Relaxed structures: W(110) on Sn-ended Zr2SnC(0001) (211 MAX structure)

The metal film is strained to fit the substrate, and the learned potential PET-MAD placed it. DFT then relaxed the substrate's upper half and the film's two nearest planes, with the rest of the film rigid.

The substrate's slab alone (16 C, 16 Sn and 32 Zr atoms), relaxed in r2SCAN+rVV10:
64
Lattice="-3.3655 -5.8292 0 10.0966 -5.8292 0 0 0 32.4094" pbc="T T F"
Zr 3.364 -9.711 5.5
Zr 6.729 -9.711 5.5
Zr -1.684 -6.796 5.5
Zr 1.681 -6.796 5.5
Zr 5.047 -6.796 5.5
Zr 8.412 -6.796 5.5
Zr -0.002 -3.882 5.5
Zr 3.364 -3.882 5.5
C 6.729 -11.654 6.723
C 1.681 -8.739 6.723
C 5.047 -8.739 6.723
C 8.412 -8.739 6.723
C -0.002 -5.825 6.723
C 3.364 -5.825 6.723
C 6.729 -5.825 6.723
C 1.681 -2.91 6.723
Zr 5.047 -10.683 7.977
Zr -0.002 -7.768 7.977
Zr 3.364 -7.768 7.977
Zr 6.73 -7.768 7.977
Zr -1.684 -4.854 7.977
Zr 1.681 -4.854 7.977
Zr 5.047 -4.854 7.977
Zr -0.002 -1.939 7.977
Sn 6.731 -9.715 10.399
Sn 1.683 -6.801 10.399
Sn 5.048 -6.801 10.399
Sn 8.414 -6.801 10.399
Sn 0 -3.886 10.399
Sn 3.366 -3.886 10.399
Sn 6.731 -3.886 10.399
Sn 1.683 -0.972 10.399
Zr -0.008 -7.765 12.807
Zr 3.357 -7.765 12.806
Zr 6.723 -7.766 12.805
Zr -1.694 -4.855 12.806
Zr 1.674 -4.854 12.805
Zr 8.405 -4.855 12.806
Zr 5.04 -4.85 12.805
Zr -0.01 -1.938 12.806
C 5.033 -8.734 14.049
C 1.667 -2.906 14.05
C 1.673 -8.736 14.055
C 8.399 -8.741 14.053
C -0.004 -5.827 14.053
C 3.36 -5.821 14.054
C 6.73 -5.826 14.053
C 10.088 -5.827 14.055
Zr 6.7 -9.706 15.295
Zr -1.692 -6.79 15.299
Zr 1.685 -6.794 15.302
Zr 5.047 -6.785 15.291
Zr 8.41 -6.804 15.303
Zr -0.022 -3.885 15.293
Zr 3.342 -3.869 15.295
Zr 6.711 -3.883 15.293
Sn 3.611 -7.846 17.849
Sn 6.84 -7.793 17.839
Sn 1.637 -4.906 17.84
Sn 0.091 -7.762 17.857
Sn 8.407 -4.892 17.86
Sn -1.752 -4.813 17.876
Sn 4.926 -4.819 17.901
Sn 0.226 -2.037 17.893

The substrate's slab alone (16 C, 16 Sn and 32 Zr atoms), relaxed in r2SCAN+rVV10:
64
Lattice="-3.3655 -5.8292 0 10.0966 -5.8292 0 0 0 32.4094" pbc="T T F"
Zr 3.364 -9.711 5.5
Zr 6.729 -9.711 5.5
Zr -1.684 -6.796 5.5
Zr 1.681 -6.796 5.5
Zr 5.047 -6.796 5.5
Zr 8.412 -6.796 5.5
Zr -0.002 -3.882 5.5
Zr 3.364 -3.882 5.5
C 6.729 -11.654 6.723
C 1.681 -8.739 6.723
C 5.047 -8.739 6.723
C 8.412 -8.739 6.723
C -0.002 -5.825 6.723
C 3.364 -5.825 6.723
C 6.729 -5.825 6.723
C 1.681 -2.91 6.723
Zr 5.047 -10.683 7.977
Zr -0.002 -7.768 7.977
Zr 3.364 -7.768 7.977
Zr 6.73 -7.768 7.977
Zr -1.684 -4.854 7.977
Zr 1.681 -4.854 7.977
Zr 5.047 -4.854 7.977
Zr -0.002 -1.939 7.977
Sn 6.731 -9.715 10.399
Sn 1.683 -6.801 10.399
Sn 5.048 -6.801 10.399
Sn 8.414 -6.801 10.399
Sn 0 -3.886 10.399
Sn 3.366 -3.886 10.399
Sn 6.731 -3.886 10.399
Sn 1.683 -0.972 10.399
Zr 3.365 -7.772 12.805
Zr 6.731 -7.772 12.805
Zr -1.683 -4.858 12.805
Zr 1.683 -4.858 12.805
Zr 5.048 -4.858 12.805
Zr 8.414 -4.858 12.805
Zr 0 -1.943 12.805
Zr 3.365 -1.943 12.805
C 5.048 -8.744 14.052
C 0 -5.829 14.052
C 3.365 -5.829 14.052
C 6.731 -5.829 14.052
C -1.683 -2.915 14.052
C 1.683 -2.915 14.052
C 5.048 -2.915 14.052
C 0 0 14.052
Zr 6.731 -9.715 15.295
Zr 1.683 -6.8 15.295
Zr 5.048 -6.8 15.295
Zr 8.414 -6.8 15.295
Zr 0 -3.886 15.295
Zr 3.366 -3.886 15.295
Zr 6.731 -3.886 15.295
Zr 1.683 -0.971 15.295
Sn 3.365 -7.774 17.868
Sn 6.731 -7.774 17.868
Sn -1.683 -4.859 17.868
Sn 1.682 -4.859 17.868
Sn 5.048 -4.859 17.868
Sn 8.413 -4.859 17.868
Sn 0 -1.944 17.868
Sn 3.365 -1.944 17.868

The strained film alone (44 W atoms), relaxed in r2SCAN+rVV10:
44
Lattice="-3.3655 -5.8292 0 10.0966 -5.8292 0 0 0 32.4094" pbc="T T F"
W 5.444 -10.582 20.223
W 2.996 -8.462 20.223
W 5.75 -7.932 20.223
W 8.504 -7.402 20.223
W 0.549 -6.342 20.223
W 3.302 -5.812 20.223
W 6.056 -5.283 20.223
W -1.899 -4.223 20.223
W 0.855 -3.693 20.223
W 3.608 -3.163 20.223
W 1.161 -1.043 20.223
W 4.214 -9.517 22.372
W 6.967 -8.987 22.372
W 1.766 -7.397 22.372
W 4.52 -6.867 22.372
W 7.273 -6.337 22.372
W 10.027 -5.807 22.372
W -0.682 -5.277 22.372
W 2.072 -4.747 22.372
W 4.826 -4.217 22.372
W -0.376 -2.627 22.372
W 2.378 -2.097 22.372
W 5.437 -10.577 24.603
W 2.989 -8.457 24.603
W 5.743 -7.927 24.603
W 8.497 -7.397 24.603
W 0.542 -6.337 24.603
W 3.295 -5.807 24.603
W 6.049 -5.277 24.603
W -1.906 -4.217 24.603
W 0.848 -3.688 24.603
W 3.601 -3.158 24.603
W 1.154 -1.038 24.603
W 4.213 -9.517 26.838
W 6.967 -8.987 26.838
W 1.765 -7.397 26.838
W 4.519 -6.867 26.838
W 7.273 -6.337 26.838
W 10.026 -5.807 26.838
W -0.682 -5.277 26.838
W 2.071 -4.747 26.838
W 4.825 -4.217 26.838
W -0.376 -2.628 26.838
W 2.377 -2.098 26.838
